Relaxed structures from a DFT study of N2 adsorbed on Ir(111)

They can include metastable forms and reference structures, such as a clean host or a free molecule. Learned potentials proposed many of the starting structures, and made any amorphous part.

A slab (Ir96N2), relaxed in rev-vdW-DF2 with the first 64 atoms held:
98
Lattice="10.9144 0 0 -5.4572 9.4522 0 0 0 27.5" pbc="T T F"
Ir 1.364 0.788 6
Ir 4.093 0.788 6
Ir 6.822 0.788 6
Ir 9.55 0.788 6
Ir 0 3.151 6
Ir 2.729 3.151 6
Ir 5.457 3.151 6
Ir 8.186 3.151 6
Ir -1.364 5.514 6
Ir 1.364 5.514 6
Ir 4.093 5.514 6
Ir 6.822 5.514 6
Ir -2.729 7.877 6
Ir 0 7.877 6
Ir 2.729 7.877 6
Ir 5.457 7.877 6
Ir 0 0 8.228
Ir 2.729 0 8.228
Ir 5.457 0 8.228
Ir 8.186 0 8.228
Ir -1.364 2.363 8.228
Ir 1.364 2.363 8.228
Ir 4.093 2.363 8.228
Ir 6.822 2.363 8.228
Ir -2.729 4.726 8.228
Ir 0 4.726 8.228
Ir 2.729 4.726 8.228
Ir 5.457 4.726 8.228
Ir -4.093 7.089 8.228
Ir -1.364 7.089 8.228
Ir 1.364 7.089 8.228
Ir 4.093 7.089 8.228
Ir 0 1.575 10.456
Ir 2.729 1.575 10.456
Ir 5.457 1.575 10.456
Ir 8.186 1.575 10.456
Ir -1.364 3.938 10.456
Ir 1.364 3.938 10.456
Ir 4.093 3.938 10.456
Ir 6.822 3.938 10.456
Ir -2.729 6.301 10.456
Ir 0 6.301 10.456
Ir 2.729 6.301 10.456
Ir 5.457 6.301 10.456
Ir -4.093 8.665 10.456
Ir -1.364 8.665 10.456
Ir 1.364 8.665 10.456
Ir 4.093 8.665 10.456
Ir 1.364 0.788 12.684
Ir 4.093 0.788 12.684
Ir 6.822 0.788 12.684
Ir 9.55 0.788 12.684
Ir 0 3.151 12.684
Ir 2.729 3.151 12.684
Ir 5.457 3.151 12.684
Ir 8.186 3.151 12.684
Ir -1.364 5.514 12.684
Ir 1.364 5.514 12.684
Ir 4.093 5.514 12.684
Ir 6.822 5.514 12.684
Ir -2.729 7.877 12.684
Ir 0 7.877 12.684
Ir 2.729 7.877 12.684
Ir 5.457 7.877 12.684
Ir 5.465 0.002 14.898
Ir 8.188 0.002 14.899
Ir 1.368 2.36 14.898
Ir 4.104 2.363 14.898
Ir 6.827 2.376 14.924
Ir 9.548 2.364 14.898
Ir -0.001 4.723 14.899
Ir 2.736 4.724 14.9
Ir 5.473 4.717 14.922
Ir 8.177 4.715 14.925
Ir -4.088 7.08 14.898
Ir -1.363 7.081 14.898
Ir 1.368 7.087 14.896
Ir 4.099 7.084 14.9
Ir -2.725 9.45 14.899
Ir -5.452 9.45 14.898
Ir 5.452 1.548 17.075
Ir 8.216 1.542 17.077
Ir 0.013 1.568 17.083
Ir 2.739 1.566 17.081
Ir -1.321 3.929 17.077
Ir 1.378 3.931 17.08
Ir 4.076 3.928 17.077
Ir -2.707 6.32 17.075
Ir 0.015 6.295 17.08
Ir 2.736 6.297 17.081
Ir 5.458 6.322 17.077
Ir -4.079 8.66 17.081
Ir -1.351 8.657 17.082
Ir 1.377 8.655 17.08
Ir 4.106 8.657 17.08
Ir 6.834 3.931 17.254
N 6.837 3.929 19.18
N 6.839 3.927 20.299

A slab (Ir96N2), relaxed in rev-vdW-DF2 with the first 64 atoms held:
98
Lattice="10.9144 0 0 -5.4572 9.4522 0 0 0 27.5" pbc="T T F"
Ir 1.364 0.788 6
Ir 4.093 0.788 6
Ir 6.822 0.788 6
Ir 9.55 0.788 6
Ir 0 3.151 6
Ir 2.729 3.151 6
Ir 5.457 3.151 6
Ir 8.186 3.151 6
Ir -1.364 5.514 6
Ir 1.364 5.514 6
Ir 4.093 5.514 6
Ir 6.822 5.514 6
Ir -2.729 7.877 6
Ir 0 7.877 6
Ir 2.729 7.877 6
Ir 5.457 7.877 6
Ir 0 0 8.228
Ir 2.729 0 8.228
Ir 5.457 0 8.228
Ir 8.186 0 8.228
Ir -1.364 2.363 8.228
Ir 1.364 2.363 8.228
Ir 4.093 2.363 8.228
Ir 6.822 2.363 8.228
Ir -2.729 4.726 8.228
Ir 0 4.726 8.228
Ir 2.729 4.726 8.228
Ir 5.457 4.726 8.228
Ir -4.093 7.089 8.228
Ir -1.364 7.089 8.228
Ir 1.364 7.089 8.228
Ir 4.093 7.089 8.228
Ir 0 1.575 10.456
Ir 2.729 1.575 10.456
Ir 5.457 1.575 10.456
Ir 8.186 1.575 10.456
Ir -1.364 3.938 10.456
Ir 1.364 3.938 10.456
Ir 4.093 3.938 10.456
Ir 6.822 3.938 10.456
Ir -2.729 6.301 10.456
Ir 0 6.301 10.456
Ir 2.729 6.301 10.456
Ir 5.457 6.301 10.456
Ir -4.093 8.665 10.456
Ir -1.364 8.665 10.456
Ir 1.364 8.665 10.456
Ir 4.093 8.665 10.456
Ir 1.364 0.788 12.684
Ir 4.093 0.788 12.684
Ir 6.822 0.788 12.684
Ir 9.55 0.788 12.684
Ir 0 3.151 12.684
Ir 2.729 3.151 12.684
Ir 5.457 3.151 12.684
Ir 8.186 3.151 12.684
Ir -1.364 5.514 12.684
Ir 1.364 5.514 12.684
Ir 4.093 5.514 12.684
Ir 6.822 5.514 12.684
Ir -2.729 7.877 12.684
Ir 0 7.877 12.684
Ir 2.729 7.877 12.684
Ir 5.457 7.877 12.684
Ir -1.36 2.361 14.903
Ir 1.368 2.361 14.902
Ir 4.097 2.361 14.903
Ir 6.826 2.361 14.903
Ir -2.724 4.723 14.902
Ir 0.004 4.723 14.903
Ir 2.733 4.724 14.903
Ir 5.461 4.724 14.903
Ir -4.089 7.087 14.902
Ir -1.36 7.087 14.903
Ir 1.369 7.087 14.903
Ir 4.097 7.087 14.903
Ir -5.453 9.45 14.902
Ir -2.724 9.45 14.903
Ir 0.004 9.45 14.903
Ir 2.733 9.45 14.903
Ir 0.013 1.568 17.085
Ir 2.741 1.569 17.084
Ir 5.47 1.568 17.085
Ir 8.199 1.568 17.085
Ir -1.351 3.931 17.085
Ir 1.377 3.931 17.085
Ir 4.106 3.931 17.085
Ir 6.835 3.931 17.085
Ir -2.716 6.294 17.084
Ir 0.013 6.294 17.085
Ir 2.741 6.294 17.085
Ir 5.47 6.294 17.085
Ir -4.081 8.657 17.084
Ir -1.351 8.657 17.085
Ir 1.378 8.657 17.084
Ir 4.106 8.657 17.085
N -1.657 8.695 20.62
N -2.651 8.803 21.081
